Relaxed crystal structures

CrFeAl4 (P4/mmm), relaxed in r2SCAN:
{"group": "P4/mmm", "cell": {"a": 3.021, "c": 8.771}, "sites": [["Fe", "1a", 0, 0, 0], ["Cr", "1d", 0.5, 0.5, 0.5], ["Al", "2g", 0, 0, 0.335], ["Al", "2h", 0.5, 0.5, 0.1477]]}

CrFeAl4 (P1), relaxed in r2SCAN:
{"group": "P1", "cell": {"a": 4.65, "b": 4.685, "c": 4.806, "alpha": 99.82, "beta": 104.23, "gamma": 118.54}, "sites": [["Cr", "1a", 0, 0, 0], ["Fe", "1a", 0.2139, 0.808, 0.4991], ["Al", "1a", 0.3316, 0.6737, 0.9963], ["Al", "1a", 0.539, 0.4814, 0.4956], ["Al", "1a", 0.6667, 0.3319, 0.9994], ["Al", "1a", 0.8797, 0.1382, 0.4948]]}

VFeAl4 (P4/mmm), relaxed in r2SCAN:
{"group": "P4/mmm", "cell": {"a": 3.064, "c": 8.836}, "sites": [["Fe", "1a", 0, 0, 0], ["V", "1d", 0.5, 0.5, 0.5], ["Al", "2g", 0, 0, 0.3299], ["Al", "2h", 0.5, 0.5, 0.1464]]}

CrFeAl4 (Cmmm), relaxed in revTPSS:
{"group": "Cmmm", "cell": {"a": 8.678, "b": 4.286, "c": 4.257}, "sites": [["Fe", "2a", 0, 0, 0], ["Cr", "2c", 0.5, 0, 0.5], ["Al", "4g", 0.345, 0, 0], ["Al", "4h", 0.1573, 0, 0.5]]}
